Relaxed surfaces of ReNb7Mo4O32 (P1)

Miller indices refer to the conventional cell with roughly a = 7.7 Å, b = 8.0 Å, c = 10.2 Å, alpha = 89.6°, beta = 79.1°, gamma = 89.8°. A slab's termination, or an adsorbate's site, needn't be the most stable one. Unless it was free, the lattice is the bulk crystal's, which may come from another functional.

A (010) slab (8 Mo, 14 Nb, 64 O and 2 Re atoms), relaxed in r2SCAN with the first 38 atoms held:
88
Lattice="7.6171 0 0 -1.8958 10.1508 0 0 0 30.7765" pbc="T T F"
Nb -1.855 10.146 13.15
Nb 2.004 10.081 13.134
O 3.878 1.736 13.413
O 0.106 1.802 13.39
O 2.044 3.688 13.364
O 3.919 5.546 13.37
O 1.945 7.8 13.384
O 5.814 7.8 13.403
O 0.063 9.471 13.387
O 3.887 9.564 13.403
O 0.073 5.644 13.5
O 5.786 3.66 13.604
Mo 3.884 3.661 13.738
Mo 0.103 3.763 13.732
Nb 3.889 7.367 13.656
Re 0.067 7.484 13.671
O 1.925 9.945 15.328
O -1.808 10.004 15.342
O 0.252 3.723 15.432
O 3.783 3.679 15.449
O 3.866 7.382 15.448
O 0.078 7.475 15.378
Nb 1.95 10.039 17.105
Nb -1.856 10.052 17.123
O 3.844 1.766 17.303
O 5.852 3.636 17.286
O 3.865 9.534 17.335
O 0.059 1.793 17.35
O 0.059 5.527 17.392
O 3.85 5.465 17.448
O 1.936 7.847 17.397
O 5.787 7.854 17.385
O 0.05 9.513 17.378
O 2.023 3.63 17.604
Nb 3.857 7.347 17.618
Mo 0.291 3.635 17.708
Mo 4.149 3.607 17.667
Nb 0.048 7.37 17.731
O 0.079 0 7.335
O 1.924 10.068 7.307
Nb 0.049 0.022 9.032
Nb 3.849 0.009 9.001
O 3.86 1.954 9.202
O 3.865 5.639 9.209
O 0.059 1.958 9.303
O 5.802 3.8 9.347
O 0.064 5.674 9.255
O 1.945 7.876 9.291
O 5.781 7.881 9.285
O 3.863 9.55 9.294
O 0.055 9.552 9.35
O 1.973 3.801 9.491
Mo 4.009 3.753 9.721
Nb 3.861 7.471 9.706
Mo 0.167 3.775 9.764
Nb 0.052 7.485 9.782
O 4.026 3.712 11.409
O 3.875 7.428 11.443
O -1.837 10.049 11.374
O 1.965 10.037 11.357
O 0.029 3.814 11.455
O 0.055 7.405 11.547
O 1.975 10.047 19.289
O -1.825 10.058 19.311
O 4.128 3.476 19.363
O 0.028 3.616 19.397
O 3.878 7.467 19.384
O 0.059 7.411 19.508
Nb 2.015 9.921 21.034
Nb -1.838 9.964 21.059
O 2.031 3.494 21.421
O 3.926 5.383 21.355
O 1.927 7.735 21.401
O 5.861 7.752 21.421
O 0.086 5.542 21.465
O 0.084 9.405 21.511
O 3.903 9.465 21.484
O 0.119 1.549 21.6
O 3.879 1.483 21.609
O 5.806 3.473 21.571
Nb 3.899 7.2 21.716
Re 0.083 7.329 21.728
Mo 3.908 3.508 21.822
Mo 0.118 3.575 21.796
O 0.188 3.687 23.444
O 3.876 7.239 23.419
O 0.096 7.322 23.399
O 3.841 3.591 23.476
